Relaxed crystal structures

Ba7HoCu16O16 (I-42m), relaxed in r2SCANh:
{"group": "I-42m", "cell": {"a": 8.099, "c": 19.519}, "sites": [["Ba", "2a", 0, 0, 0], ["Ba", "4d", 0, 0.5, 0.25], ["Ba", "8i", 0.2468, 0.2468, 0.1247], ["Ho", "2b", 0, 0, 0.5], ["Cu", "8i", 0.1244, 0.1244, 0.3231], ["Cu", "8i", 0.1294, 0.1294, 0.8158], ["Cu", "16j", 0.1134, 0.3641, 0.4409], ["O", "4e", 0, 0, 0.13], ["O", "4e", 0, 0, 0.3831], ["O", "8h", 0, 0.5, 0.117], ["O", "8i", 0.2023, 0.2023, 0.4954], ["O", "8i", 0.2429, 0.2429, 0.2604]]}

Ba7YbCu16O16 (I-42m), relaxed in r2SCANh:
{"group": "I-42m", "cell": {"a": 8.019, "c": 19.903}, "sites": [["Ba", "2a", 0, 0, 0], ["Ba", "4d", 0, 0.5, 0.25], ["Ba", "8i", 0.2487, 0.2487, 0.3748], ["Yb", "2b", 0, 0, 0.5], ["Cu", "8i", 0.125, 0.125, 0.6791], ["Cu", "8i", 0.1279, 0.1279, 0.1842], ["Cu", "16j", 0.1165, 0.3666, 0.5607], ["O", "4e", 0, 0, 0.1287], ["O", "4e", 0, 0, 0.3799], ["O", "8h", 0, 0.5, 0.1183], ["O", "8i", 0.2243, 0.2243, 0.5039], ["O", "8i", 0.2451, 0.2451, 0.7403]]}

Ba7Cu16MnO16 (I-42m), relaxed in r2SCANh:
{"group": "I-42m", "cell": {"a": 7.999, "c": 19.726}, "sites": [["Ba", "2a", 0, 0, 0], ["Ba", "4d", 0, 0.5, 0.25], ["Ba", "8i", 0.2473, 0.2473, 0.3752], ["Cu", "8i", 0.1255, 0.1255, 0.6732], ["Cu", "8i", 0.1298, 0.1298, 0.183], ["Cu", "16j", 0.1132, 0.3628, 0.5597], ["Mn", "2b", 0, 0, 0.5], ["O", "4e", 0, 0, 0.1284], ["O", "4e", 0, 0, 0.3871], ["O", "8h", 0, 0.5, 0.1178], ["O", "8i", 0.2134, 0.2134, 0.5031], ["O", "8i", 0.2412, 0.2412, 0.7382]]}

Ba7HoCu16O16 (I-42m), relaxed in PBEsol:
{"group": "I-42m", "cell": {"a": 8.014, "c": 19.447}, "sites": [["Ba", "2a", 0, 0, 0], ["Ba", "4d", 0, 0.5, 0.25], ["Ba", "8i", 0.2475, 0.2475, 0.1258], ["Ho", "2b", 0, 0, 0.5], ["Cu", "8i", 0.1259, 0.1259, 0.3245], ["Cu", "8i", 0.1306, 0.1306, 0.8174], ["Cu", "16j", 0.1143, 0.3653, 0.4409], ["O", "4e", 0, 0, 0.1286], ["O", "4e", 0, 0, 0.3841], ["O", "8h", 0, 0.5, 0.118], ["O", "8i", 0.205, 0.205, 0.4967], ["O", "8i", 0.2428, 0.2428, 0.2603]]}

Ba7Cu16AlO16 (I-42m), relaxed in PBEsol:
{"group": "I-42m", "cell": {"a": 7.995, "c": 19.021}, "sites": [["Ba", "2a", 0, 0, 0], ["Ba", "4d", 0, 0.5, 0.25], ["Ba", "8i", 0.2498, 0.2498, 0.1229], ["Cu", "8i", 0.1255, 0.1255, 0.3314], ["Cu", "8i", 0.1342, 0.1342, 0.8185], ["Cu", "16j", 0.1099, 0.3557, 0.4433], ["Al", "2b", 0, 0, 0.5], ["O", "4e", 0, 0, 0.1295], ["O", "4e", 0, 0, 0.3938], ["O", "8h", 0, 0.5, 0.1154], ["O", "8i", 0.1724, 0.1724, 0.4968], ["O", "8i", 0.2368, 0.2368, 0.2616]]}

Ba7YCu16O16 (I-42m), relaxed in r2SCANh:
{"group": "I-42m", "cell": {"a": 8.1, "c": 19.541}, "sites": [["Ba", "2a", 0, 0, 0], ["Ba", "4d", 0, 0.5, 0.25], ["Ba", "8i", 0.2467, 0.2467, 0.1249], ["Y", "2b", 0, 0, 0.5], ["Cu", "8i", 0.1245, 0.1245, 0.3228], ["Cu", "8i", 0.1293, 0.1293, 0.8157], ["Cu", "16j", 0.114, 0.3648, 0.4408], ["O", "4e", 0, 0, 0.13], ["O", "4e", 0, 0, 0.3826], ["O", "8h", 0, 0.5, 0.1171], ["O", "8i", 0.2043, 0.2043, 0.4954], ["O", "8i", 0.2431, 0.2431, 0.2603]]}

Ba7SrCu16O16 (I-42m), relaxed in r2SCANh:
{"group": "I-42m", "cell": {"a": 8.047, "c": 20.003}, "sites": [["Ba", "2a", 0, 0, 0], ["Ba", "4d", 0, 0.5, 0.25], ["Ba", "8i", 0.2493, 0.2493, 0.3748], ["Sr", "2b", 0, 0, 0.5], ["Cu", "8i", 0.125, 0.125, 0.6828], ["Cu", "8i", 0.1266, 0.1266, 0.1858], ["Cu", "16j", 0.1211, 0.3712, 0.5616], ["O", "4e", 0, 0, 0.1298], ["O", "4e", 0, 0, 0.375], ["O", "8h", 0, 0.5, 0.1187], ["O", "8i", 0.2387, 0.2387, 0.5047], ["O", "8i", 0.2473, 0.2473, 0.7419]]}

Ba7CaCu16O16 (I-42m), relaxed in r2SCANh:
{"group": "I-42m", "cell": {"a": 8.021, "c": 19.89}, "sites": [["Ba", "2a", 0, 0, 0], ["Ba", "4d", 0, 0.5, 0.25], ["Ba", "8i", 0.2485, 0.2485, 0.3748], ["Ca", "2b", 0, 0, 0.5], ["Cu", "8i", 0.1249, 0.1249, 0.6786], ["Cu", "8i", 0.128, 0.128, 0.1843], ["Cu", "16j", 0.1173, 0.3673, 0.5607], ["O", "4e", 0, 0, 0.1289], ["O", "4e", 0, 0, 0.3805], ["O", "8h", 0, 0.5, 0.1183], ["O", "8i", 0.2263, 0.2263, 0.5038], ["O", "8i", 0.2447, 0.2447, 0.7401]]}

Ba7Cu16ScO16 (I-42m), relaxed in r2SCANh:
{"group": "I-42m", "cell": {"a": 8.08, "c": 19.359}, "sites": [["Ba", "2a", 0, 0, 0], ["Ba", "4d", 0, 0.5, 0.25], ["Ba", "8i", 0.2481, 0.2481, 0.1235], ["Cu", "8i", 0.1241, 0.1241, 0.3259], ["Cu", "8i", 0.1305, 0.1305, 0.816], ["Cu", "16j", 0.1111, 0.3604, 0.4418], ["Sc", "2b", 0, 0, 0.5], ["O", "4e", 0, 0, 0.1302], ["O", "4e", 0, 0, 0.3874], ["O", "8h", 0, 0.5, 0.1162], ["O", "8i", 0.1901, 0.1901, 0.4954], ["O", "8i", 0.2404, 0.2404, 0.261]]}

Ba7Cu16CrO16 (I-42m), relaxed in r2SCANh:
{"group": "I-42m", "cell": {"a": 8.017, "c": 19.616}, "sites": [["Ba", "2a", 0, 0, 0], ["Ba", "4d", 0, 0.5, 0.25], ["Ba", "8i", 0.2488, 0.2488, 0.3744], ["Cu", "8i", 0.1255, 0.1255, 0.6673], ["Cu", "8i", 0.1324, 0.1324, 0.1824], ["Cu", "16j", 0.1163, 0.3669, 0.5596], ["Cr", "2b", 0, 0, 0.5], ["O", "4e", 0, 0, 0.1301], ["O", "4e", 0, 0, 0.3945], ["O", "8h", 0, 0.5, 0.1181], ["O", "8i", 0.2282, 0.2282, 0.5024], ["O", "8i", 0.236, 0.236, 0.7357]]}

CaO (Fm-3m), no spin, relaxed in r2SCANh:
{"group": "Fm-3m", "cell": {"a": 4.789}, "sites": [["Ca", "4a", 0, 0, 0], ["O", "4b", 0.5, 0.5, 0.5]]}

YbO (Fm-3m), no spin, relaxed in r2SCANh:
{"group": "Fm-3m", "cell": {"a": 4.808}, "sites": [["Yb", "4a", 0, 0, 0], ["O", "4b", 0.5, 0.5, 0.5]]}
